Relaxed structures from a DFT study of GeCl4 adsorbed on bare Co(0001)

They can include metastable forms and reference structures, such as a clean host or a free molecule. Learned potentials proposed many of the starting structures, and made any amorphous part.

A slab (4 Cl, 64 Co and 1 Ge atoms, net moment 115.7 μB), relaxed in r2SCAN+rVV10 with the first 32 atoms held:
69
Lattice="9.8533 0 0 -4.9267 8.5332 0 0 0 27" pbc="T T F"
Co 0 1.422 5
Co 2.463 1.422 5
Co 4.927 1.422 5
Co 7.39 1.422 5
Co -1.232 3.555 5
Co 1.232 3.555 5
Co 3.695 3.555 5
Co 6.158 3.555 5
Co -2.463 5.689 5
Co 0 5.689 5
Co 2.463 5.689 5
Co 4.927 5.689 5
Co -3.695 7.822 5
Co -1.232 7.822 5
Co 1.232 7.822 5
Co 3.695 7.822 5
Co 1.232 0.711 7.001
Co 3.695 0.711 7.001
Co 6.158 0.711 7.001
Co 8.622 0.711 7.001
Co 0 2.844 7.001
Co 2.463 2.844 7.001
Co 4.927 2.844 7.001
Co 7.39 2.844 7.001
Co -1.232 4.978 7.001
Co 1.232 4.978 7.001
Co 3.695 4.978 7.001
Co 6.158 4.978 7.001
Co -2.463 7.111 7.001
Co 0 7.111 7.001
Co 2.463 7.111 7.001
Co 4.927 7.111 7.001
Co -1.27 3.562 9.046
Co 6.137 3.56 9.048
Co -2.498 5.709 9.038
Co -0.024 5.692 9.034
Co 4.88 5.695 9.034
Co -0.03 1.416 9.09
Co 2.432 1.438 9.096
Co 4.896 1.419 9.051
Co 7.366 1.438 9.104
Co 1.204 3.568 9.053
Co 3.661 3.572 9.056
Co 2.431 5.704 9.096
Co -1.263 7.838 9.051
Co 1.212 7.83 9.066
Co 3.651 7.848 9.093
Co -3.713 7.857 9.068
Co -0.037 2.871 10.944
Co 4.905 2.87 10.93
Co -1.265 4.992 10.941
Co 6.125 4.994 10.948
Co -0.05 7.122 10.937
Co 4.928 7.066 10.945
Co 3.703 0.701 11.025
Co 6.098 0.701 11.013
Co 2.443 2.876 11.001
Co 7.359 2.902 11.038
Co 1.147 4.969 11.02
Co 3.692 4.975 11.04
Co -2.483 7.089 10.988
Co 1.2 0.729 11.14
Co 2.42 7.129 11.067
Co 8.603 0.721 11.158
Cl 2.663 1.573 12.9
Cl 7.13 1.554 12.9
Cl 2.34 5.594 12.882
Ge 4.94 8.156 12.864
Cl 4.892 8.289 14.994

A slab (4 Cl, 64 Co and 1 Ge atoms, net moment 116.1 μB), relaxed in r2SCAN+rVV10 with the first 32 atoms held:
69
Lattice="9.8533 0 0 -4.9267 8.5332 0 0 0 27" pbc="T T F"
Co 0 1.422 5
Co 2.463 1.422 5
Co 4.927 1.422 5
Co 7.39 1.422 5
Co -1.232 3.555 5
Co 1.232 3.555 5
Co 3.695 3.555 5
Co 6.158 3.555 5
Co -2.463 5.689 5
Co 0 5.689 5
Co 2.463 5.689 5
Co 4.927 5.689 5
Co -3.695 7.822 5
Co -1.232 7.822 5
Co 1.232 7.822 5
Co 3.695 7.822 5
Co 1.232 0.711 7.001
Co 3.695 0.711 7.001
Co 6.158 0.711 7.001
Co 8.622 0.711 7.001
Co 0 2.844 7.001
Co 2.463 2.844 7.001
Co 4.927 2.844 7.001
Co 7.39 2.844 7.001
Co -1.232 4.978 7.001
Co 1.232 4.978 7.001
Co 3.695 4.978 7.001
Co 6.158 4.978 7.001
Co -2.463 7.111 7.001
Co 0 7.111 7.001
Co 2.463 7.111 7.001
Co 4.927 7.111 7.001
Co 2.421 1.427 9.042
Co 4.905 1.44 9.045
Co 3.668 3.565 9.031
Co 2.431 5.706 9.039
Co -0.035 1.435 9.093
Co 7.37 1.43 9.066
Co -1.251 3.573 9.052
Co 1.193 3.578 9.064
Co 6.119 3.581 9.057
Co -2.494 5.698 9.093
Co -0.027 5.712 9.078
Co 4.906 5.711 9.076
Co -3.723 7.84 9.089
Co -1.265 7.823 9.064
Co 1.192 7.832 9.053
Co 3.684 7.848 9.074
Co 2.461 2.871 10.942
Co 3.641 4.979 10.945
Co 2.455 7.139 10.944
Co 1.26 0.746 11.028
Co 3.684 0.735 10.957
Co 6.131 0.688 11.01
Co -0.023 2.871 11.017
Co 4.856 2.881 11.013
Co 7.372 2.89 10.967
Co -1.258 4.947 11.016
Co 1.249 4.983 11.028
Co -2.501 7.139 11.022
Co 4.88 7.088 11.032
Co -0.028 7.17 11.048
Co 8.552 0.714 11.117
Co 6.146 4.97 11.114
Ge 6.111 2.168 12.795
Cl -0.011 5.683 12.85
Cl 0.098 1.479 12.887
Cl -3.714 6.486 12.898
Cl 6.315 2.228 14.924

A slab (4 Cl, 64 Co and 1 Ge atoms, net moment 115.3 μB), relaxed in r2SCAN+rVV10 with the first 32 atoms held:
69
Lattice="9.8533 0 0 -4.9267 8.5332 0 0 0 27" pbc="T T F"
Co 0 1.422 5
Co 2.463 1.422 5
Co 4.927 1.422 5
Co 7.39 1.422 5
Co -1.232 3.555 5
Co 1.232 3.555 5
Co 3.695 3.555 5
Co 6.158 3.555 5
Co -2.463 5.689 5
Co 0 5.689 5
Co 2.463 5.689 5
Co 4.927 5.689 5
Co -3.695 7.822 5
Co -1.232 7.822 5
Co 1.232 7.822 5
Co 3.695 7.822 5
Co 1.232 0.711 7.001
Co 3.695 0.711 7.001
Co 6.158 0.711 7.001
Co 8.622 0.711 7.001
Co 0 2.844 7.001
Co 2.463 2.844 7.001
Co 4.927 2.844 7.001
Co 7.39 2.844 7.001
Co -1.232 4.978 7.001
Co 1.232 4.978 7.001
Co 3.695 4.978 7.001
Co 6.158 4.978 7.001
Co -2.463 7.111 7.001
Co 0 7.111 7.001
Co 2.463 7.111 7.001
Co 4.927 7.111 7.001
Co 4.879 1.431 9.038
Co 7.354 1.445 9.03
Co -2.492 5.693 9.048
Co -3.746 7.841 9.041
Co -1.255 7.837 9.039
Co 3.655 7.826 9.042
Co 2.429 1.425 9.075
Co -0.025 1.453 9.057
Co -1.263 3.559 9.085
Co 1.196 3.581 9.098
Co 3.648 3.575 9.069
Co 6.13 3.571 9.06
Co -0.037 5.695 9.078
Co 2.446 5.694 9.119
Co 4.898 5.697 9.081
Co 1.206 7.823 9.057
Co 6.125 0.749 10.926
Co 8.587 0.709 10.921
Co 4.911 2.837 10.946
Co -2.484 7.119 10.913
Co 1.157 0.699 11.004
Co 3.687 0.7 11.007
Co 7.324 2.826 11.028
Co -1.282 5.006 11.013
Co 6.146 4.992 11.004
Co -0.049 7.12 10.991
Co 2.415 7.15 11.036
Co 4.88 7.158 11.004
Co -0.026 2.85 11.06
Co 2.427 2.854 11.055
Co 3.689 4.949 11.105
Co 1.22 5.012 11.087
Cl 2.413 1.154 12.89
Cl -1.342 3.572 12.883
Cl 5.081 5.845 12.898
Ge 2.456 4.136 13.041
Cl 1.085 6.729 12.951

A slab (4 Cl, 64 Co and 1 Ge atoms, net moment 115.9 μB), relaxed in r2SCAN+rVV10 with the first 32 atoms held:
69
Lattice="9.8533 0 0 -4.9267 8.5332 0 0 0 27" pbc="T T F"
Co 0 1.422 5
Co 2.463 1.422 5
Co 4.927 1.422 5
Co 7.39 1.422 5
Co -1.232 3.555 5
Co 1.232 3.555 5
Co 3.695 3.555 5
Co 6.158 3.555 5
Co -2.463 5.689 5
Co 0 5.689 5
Co 2.463 5.689 5
Co 4.927 5.689 5
Co -3.695 7.822 5
Co -1.232 7.822 5
Co 1.232 7.822 5
Co 3.695 7.822 5
Co 1.232 0.711 7.001
Co 3.695 0.711 7.001
Co 6.158 0.711 7.001
Co 8.622 0.711 7.001
Co 0 2.844 7.001
Co 2.463 2.844 7.001
Co 4.927 2.844 7.001
Co 7.39 2.844 7.001
Co -1.232 4.978 7.001
Co 1.232 4.978 7.001
Co 3.695 4.978 7.001
Co 6.158 4.978 7.001
Co -2.463 7.111 7.001
Co 0 7.111 7.001
Co 2.463 7.111 7.001
Co 4.927 7.111 7.001
Co 4.889 1.447 9.049
Co 7.362 1.445 9.047
Co -0.034 5.702 9.046
Co 2.432 5.702 9.044
Co 4.888 5.711 9.047
Co -1.272 7.843 9.049
Co 1.197 7.842 9.017
Co 3.668 7.843 9.044
Co -0.024 1.448 9.107
Co 2.426 1.444 9.107
Co -1.259 3.571 9.09
Co 1.198 3.563 9.107
Co 3.659 3.573 9.089
Co 6.126 3.566 9.05
Co -2.488 5.711 9.05
Co -3.728 7.845 9.089
Co 6.131 0.712 10.943
Co 6.131 4.993 10.919
Co -0.015 7.134 10.943
Co 2.421 7.135 10.94
Co 3.702 0.707 10.974
Co 8.565 0.71 10.967
Co 4.937 2.836 11.016
Co 7.327 2.835 11.012
Co -1.255 5.037 11.011
Co 1.204 5.027 10.967
Co 3.661 5.04 11.011
Co -2.451 7.106 11.016
Co 4.856 7.109 11.011
Co 1.206 0.706 11.133
Co -0.045 2.87 11.149
Co 2.454 2.868 11.135
Ge 1.222 2.137 12.931
Cl -1.567 3.751 12.906
Cl 3.996 3.775 12.904
Cl -3.733 7.454 12.903
Cl 1.179 2.151 15.062

A slab (4 Cl, 64 Co and 1 Ge atoms, net moment 115.8 μB), relaxed in r2SCAN+rVV10 with the first 32 atoms held:
69
Lattice="9.8533 0 0 -4.9267 8.5332 0 0 0 27" pbc="T T F"
Co 0 1.422 5
Co 2.463 1.422 5
Co 4.927 1.422 5
Co 7.39 1.422 5
Co -1.232 3.555 5
Co 1.232 3.555 5
Co 3.695 3.555 5
Co 6.158 3.555 5
Co -2.463 5.689 5
Co 0 5.689 5
Co 2.463 5.689 5
Co 4.927 5.689 5
Co -3.695 7.822 5
Co -1.232 7.822 5
Co 1.232 7.822 5
Co 3.695 7.822 5
Co 1.232 0.711 7.001
Co 3.695 0.711 7.001
Co 6.158 0.711 7.001
Co 8.622 0.711 7.001
Co 0 2.844 7.001
Co 2.463 2.844 7.001
Co 4.927 2.844 7.001
Co 7.39 2.844 7.001
Co -1.232 4.978 7.001
Co 1.232 4.978 7.001
Co 3.695 4.978 7.001
Co 6.158 4.978 7.001
Co -2.463 7.111 7.001
Co 0 7.111 7.001
Co 2.463 7.111 7.001
Co 4.927 7.111 7.001
Co -0.035 1.444 9.05
Co 6.128 3.567 9.038
Co -2.487 5.708 9.031
Co -0.012 5.697 9.041
Co -1.263 7.841 9.045
Co 2.437 1.445 9.066
Co 4.908 1.431 9.052
Co 7.354 1.438 9.079
Co -1.262 3.559 9.063
Co 1.21 3.566 9.091
Co 3.645 3.577 9.072
Co 2.434 5.705 9.086
Co 4.889 5.71 9.075
Co -3.726 7.824 9.057
Co 1.222 7.843 9.064
Co 3.672 7.841 9.094
Co 4.881 2.861 10.943
Co -1.277 5.002 10.943
Co 6.162 4.974 10.943
Co 1.175 0.716 10.966
Co 3.702 0.734 11.012
Co 6.097 0.701 11.046
Co 8.636 0.745 11.019
Co -0.036 2.853 11.015
Co 7.351 2.898 11.027
Co 1.164 5.026 11.021
Co 3.716 4.988 11.029
Co -2.481 7.075 11.01
Co -0.034 7.13 10.954
Co 2.433 7.103 11.022
Co 2.47 2.823 11.114
Co 4.914 7.145 11.114
Ge -2.516 8.51 12.796
Cl 7.377 1.455 12.854
Cl 1.116 3.656 12.882
Cl 3.601 6.382 12.897
Cl 2.289 0.104 14.929

A slab (4 Cl, 64 Co and 1 Ge atoms, net moment 116.1 μB), relaxed in r2SCAN+rVV10 with the first 32 atoms held:
69
Lattice="9.8533 0 0 -4.9267 8.5332 0 0 0 27" pbc="T T F"
Co 0 1.422 5
Co 2.463 1.422 5
Co 4.927 1.422 5
Co 7.39 1.422 5
Co -1.232 3.555 5
Co 1.232 3.555 5
Co 3.695 3.555 5
Co 6.158 3.555 5
Co -2.463 5.689 5
Co 0 5.689 5
Co 2.463 5.689 5
Co 4.927 5.689 5
Co -3.695 7.822 5
Co -1.232 7.822 5
Co 1.232 7.822 5
Co 3.695 7.822 5
Co 1.232 0.711 7.001
Co 3.695 0.711 7.001
Co 6.158 0.711 7.001
Co 8.622 0.711 7.001
Co 0 2.844 7.001
Co 2.463 2.844 7.001
Co 4.927 2.844 7.001
Co 7.39 2.844 7.001
Co -1.232 4.978 7.001
Co 1.232 4.978 7.001
Co 3.695 4.978 7.001
Co 6.158 4.978 7.001
Co -2.463 7.111 7.001
Co 0 7.111 7.001
Co 2.463 7.111 7.001
Co 4.927 7.111 7.001
Co 4.884 1.428 9.042
Co 7.368 1.441 9.046
Co 6.131 3.566 9.031
Co 4.894 5.706 9.039
Co -0.02 1.43 9.067
Co 2.429 1.435 9.093
Co -1.271 3.581 9.057
Co 1.213 3.574 9.052
Co 3.656 3.578 9.063
Co -2.484 5.711 9.076
Co -0.03 5.699 9.093
Co 2.437 5.713 9.078
Co -3.706 7.849 9.075
Co -1.26 7.84 9.089
Co 1.199 7.824 9.064
Co 3.656 7.833 9.053
Co 4.925 2.872 10.942
Co 6.105 4.979 10.945
Co 4.918 7.14 10.944
Co 3.724 0.747 11.028
Co 6.147 0.736 10.957
Co 8.595 0.689 11.012
Co -0.017 2.89 10.966
Co 2.441 2.872 11.017
Co 7.319 2.881 11.013
Co 1.205 4.948 11.016
Co 3.713 4.984 11.028
Co -2.51 7.089 11.032
Co -0.038 7.14 11.022
Co 2.435 7.171 11.048
Co 1.163 0.715 11.117
Co -1.244 4.97 11.114
Ge 8.576 2.173 12.795
Cl 2.453 5.684 12.85
Cl 2.563 1.48 12.887
Cl -1.25 6.488 12.898
Cl -1.058 2.235 14.923

A slab (4 Cl, 64 Co and 1 Ge atoms, net moment 115.5 μB), relaxed in r2SCAN+rVV10 with the first 32 atoms held:
69
Lattice="9.8533 0 0 -4.9267 8.5332 0 0 0 27" pbc="T T F"
Co 0 1.422 5
Co 2.463 1.422 5
Co 4.927 1.422 5
Co 7.39 1.422 5
Co -1.232 3.555 5
Co 1.232 3.555 5
Co 3.695 3.555 5
Co 6.158 3.555 5
Co -2.463 5.689 5
Co 0 5.689 5
Co 2.463 5.689 5
Co 4.927 5.689 5
Co -3.695 7.822 5
Co -1.232 7.822 5
Co 1.232 7.822 5
Co 3.695 7.822 5
Co 1.232 0.711 7.001
Co 3.695 0.711 7.001
Co 6.158 0.711 7.001
Co 8.622 0.711 7.001
Co 0 2.844 7.001
Co 2.463 2.844 7.001
Co 4.927 2.844 7.001
Co 7.39 2.844 7.001
Co -1.232 4.978 7.001
Co 1.232 4.978 7.001
Co 3.695 4.978 7.001
Co 6.158 4.978 7.001
Co -2.463 7.111 7.001
Co 0 7.111 7.001
Co 2.463 7.111 7.001
Co 4.927 7.111 7.001
Co 2.45 1.434 9.007
Co 4.896 1.428 9.04
Co 1.187 3.553 9.041
Co 3.665 3.581 9.043
Co 6.134 3.561 9.035
Co 1.211 7.816 9.041
Co -0.042 1.429 9.056
Co 7.364 1.429 9.081
Co -1.268 3.572 9.078
Co -2.495 5.71 9.068
Co -0.03 5.705 9.058
Co 2.442 5.701 9.074
Co 4.882 5.709 9.086
Co -3.724 7.801 9.08
Co -1.272 7.832 9.108
Co 3.681 7.847 9.103
Co 6.099 0.691 10.944
Co 1.25 0.767 10.902
Co 2.432 2.852 10.947
Co 4.895 2.858 10.949
Co 1.206 4.946 10.933
Co 6.123 4.969 10.934
Co 3.66 0.757 10.983
Co -0.031 2.853 11.036
Co 7.334 2.865 11.028
Co -1.25 4.995 10.986
Co -0.006 7.13 11.027
Co 2.431 7.138 11.016
Co 8.592 0.764 11.055
Co 3.665 4.958 11.05
Co -2.459 7.063 11.172
Co 4.884 7.102 11.157
Ge -3.667 8.278 12.837
Cl 8.483 2.252 12.915
Cl -1.035 6.267 12.923
Cl 3.446 6.295 12.912
Cl -3.698 8.119 14.965

A slab (4 Cl, 64 Co and 1 Ge atoms, net moment 115.9 μB), relaxed in r2SCAN+rVV10 with the first 32 atoms held:
69
Lattice="9.8533 0 0 -4.9267 8.5332 0 0 0 27" pbc="T T F"
Co 0 1.422 5
Co 2.463 1.422 5
Co 4.927 1.422 5
Co 7.39 1.422 5
Co -1.232 3.555 5
Co 1.232 3.555 5
Co 3.695 3.555 5
Co 6.158 3.555 5
Co -2.463 5.689 5
Co 0 5.689 5
Co 2.463 5.689 5
Co 4.927 5.689 5
Co -3.695 7.822 5
Co -1.232 7.822 5
Co 1.232 7.822 5
Co 3.695 7.822 5
Co 1.232 0.711 7.001
Co 3.695 0.711 7.001
Co 6.158 0.711 7.001
Co 8.622 0.711 7.001
Co 0 2.844 7.001
Co 2.463 2.844 7.001
Co 4.927 2.844 7.001
Co 7.39 2.844 7.001
Co -1.232 4.978 7.001
Co 1.232 4.978 7.001
Co 3.695 4.978 7.001
Co 6.158 4.978 7.001
Co -2.463 7.111 7.001
Co 0 7.111 7.001
Co 2.463 7.111 7.001
Co 4.927 7.111 7.001
Co -1.27 3.578 9.047
Co 3.661 3.57 9.046
Co 6.127 3.569 9.044
Co -2.49 5.71 9.044
Co 2.423 5.71 9.049
Co 4.892 5.71 9.017
Co -3.724 7.846 9.046
Co 3.657 7.848 9.049
Co -0.032 1.433 9.05
Co 2.437 1.438 9.091
Co 4.893 1.431 9.108
Co 7.354 1.44 9.089
Co 1.207 3.579 9.05
Co -0.033 5.712 9.089
Co -1.255 7.848 9.108
Co 1.194 7.845 9.107
Co -0.028 2.861 10.92
Co 3.68 5.002 10.943
Co 6.116 5.003 10.94
Co 4.899 7.113 10.943
Co 1.168 0.703 11.012
Co 8.632 0.704 11.016
Co 2.44 2.905 11.011
Co 4.899 2.895 10.967
Co 7.356 2.907 11.011
Co -1.303 4.977 11.011
Co 1.244 4.974 11.016
Co -2.52 7.111 10.967
Co 2.471 7.108 10.974
Co 6.149 0.736 11.135
Co -0.026 7.107 11.134
Co 3.65 0.738 11.151
Ge 4.919 0.003 12.933
Cl 2.128 1.617 12.906
Cl 7.692 1.642 12.904
Cl -0.039 5.317 12.903
Cl 4.879 0.016 15.064

A slab (4 Cl, 64 Co and 1 Ge atoms, net moment 103.3 μB), relaxed in rev-vdW-DF2 with the first 32 atoms held:
69
Lattice="9.8918 0 0 -4.9459 8.5665 0 0 0 27.1053" pbc="T T F"
Co 0 1.428 5.019
Co 2.473 1.428 5.019
Co 4.946 1.428 5.019
Co 7.419 1.428 5.019
Co -1.237 3.569 5.019
Co 1.237 3.569 5.019
Co 3.709 3.569 5.019
Co 6.182 3.569 5.019
Co -2.473 5.711 5.019
Co 0 5.711 5.019
Co 2.473 5.711 5.019
Co 4.946 5.711 5.019
Co -3.709 7.853 5.019
Co -1.237 7.853 5.019
Co 1.237 7.853 5.019
Co 3.709 7.853 5.019
Co 1.237 0.714 7.028
Co 3.709 0.714 7.028
Co 6.182 0.714 7.028
Co 8.656 0.714 7.028
Co 0 2.855 7.028
Co 2.473 2.855 7.028
Co 4.946 2.855 7.028
Co 7.419 2.855 7.028
Co -1.237 4.997 7.028
Co 1.237 4.997 7.028
Co 3.709 4.997 7.028
Co 6.182 4.997 7.028
Co -2.473 7.139 7.028
Co 0 7.139 7.028
Co 2.473 7.139 7.028
Co 4.946 7.139 7.028
Co 3.734 3.573 9.025
Co -3.703 7.829 9.048
Co -0.007 1.44 9.055
Co 2.478 1.423 9.058
Co 4.942 1.43 9.088
Co 7.426 1.421 9.073
Co -1.232 3.566 9.08
Co 1.229 3.57 9.064
Co 6.192 3.562 9.065
Co -2.458 5.714 9.064
Co 0.008 5.712 9.077
Co 2.466 5.709 9.061
Co 4.949 5.718 9.056
Co 3.715 7.849 9.072
Co -1.235 7.853 9.074
Co 1.243 7.851 9.061
Co 1.208 0.694 10.965
Co 6.182 0.722 11.01
Co 8.678 0.704 11.032
Co 7.425 2.848 11.018
Co 2.527 2.893 10.96
Co 4.938 2.875 11.05
Co -1.253 4.981 11.014
Co 1.253 4.991 11.043
Co 3.713 4.973 10.97
Co 6.181 5.012 10.967
Co -2.487 7.132 11.047
Co 2.457 7.119 11.024
Co 4.972 7.119 11.044
Co 0.02 7.153 11.007
Co 3.672 0.717 11.059
Co 0.036 2.828 11.071
Ge 1.883 1.822 12.896
Cl 6.208 2.16 12.875
Cl -0.083 4.344 12.902
Cl -1.164 7.767 12.899
Cl 3.677 7.772 12.876

A slab (4 Cl, 64 Co and 1 Ge atoms, net moment 105.5 μB), relaxed in vdW-DF2 with the first 32 atoms held:
69
Lattice="10.2031 0 0 -5.1016 8.8362 0 0 0 27.9585" pbc="T T F"
Co 0 1.472 5.178
Co 2.55 1.472 5.178
Co 5.102 1.472 5.178
Co 7.652 1.472 5.178
Co -1.276 3.681 5.178
Co 1.276 3.681 5.178
Co 3.826 3.681 5.178
Co 6.377 3.681 5.178
Co -2.55 5.891 5.178
Co 0 5.891 5.178
Co 2.55 5.891 5.178
Co 5.102 5.891 5.178
Co -3.826 8.1 5.178
Co -1.276 8.1 5.178
Co 1.276 8.1 5.178
Co 3.826 8.1 5.178
Co 1.276 0.736 7.249
Co 3.826 0.736 7.249
Co 6.377 0.736 7.249
Co 8.928 0.736 7.249
Co 0 2.945 7.249
Co 2.55 2.945 7.249
Co 5.102 2.945 7.249
Co 7.652 2.945 7.249
Co -1.276 5.155 7.249
Co 1.276 5.155 7.249
Co 3.826 5.155 7.249
Co 6.377 5.155 7.249
Co -2.55 7.363 7.249
Co 0 7.363 7.249
Co 2.55 7.363 7.249
Co 5.102 7.363 7.249
Co -0.002 1.483 9.341
Co 2.557 1.468 9.35
Co 3.852 3.682 9.31
Co 2.545 5.889 9.35
Co 5.107 5.9 9.341
Co -3.817 8.076 9.345
Co 5.102 1.474 9.377
Co 7.666 1.464 9.364
Co -1.271 3.68 9.373
Co 1.274 3.678 9.357
Co 6.39 3.671 9.352
Co -2.53 5.895 9.354
Co 0.011 5.892 9.374
Co -1.27 8.096 9.361
Co 1.286 8.097 9.355
Co 3.835 8.094 9.364
Co 1.251 0.735 11.325
Co 2.611 2.971 11.329
Co 3.828 5.12 11.302
Co 6.375 5.174 11.301
Co 3.792 0.736 11.384
Co 6.379 0.749 11.351
Co 8.959 0.73 11.369
Co 0.031 2.916 11.413
Co 7.652 2.94 11.363
Co 5.09 2.97 11.401
Co -1.296 5.134 11.366
Co 1.298 5.145 11.389
Co 2.523 7.336 11.379
Co 5.139 7.336 11.398
Co -2.576 7.353 11.399
Co 0.028 7.381 11.36
Ge 1.916 1.899 13.334
Cl 6.405 2.237 13.328
Cl 3.781 7.995 13.329
Cl -0.118 4.475 13.373
Cl -1.2 8.011 13.357

The free adsorbate (4 Cl and 1 Ge atoms), relaxed in rev-vdW-DF2:
5
pbc="F F F"
Ge 0 0.001 0
Cl -0.203 1.6 -1.403
Cl -1.118 0.453 1.764
Cl 2.061 -0.247 0.507
Cl -0.74 -1.806 -0.867

The free adsorbate (4 Cl and 1 Ge atoms), relaxed in vdW-DF2:
5
pbc="F F F"
Ge 0 0.001 -0.001
Cl -0.209 1.63 -1.429
Cl -1.138 0.463 1.796
Cl 2.099 -0.254 0.517
Cl -0.752 -1.841 -0.884
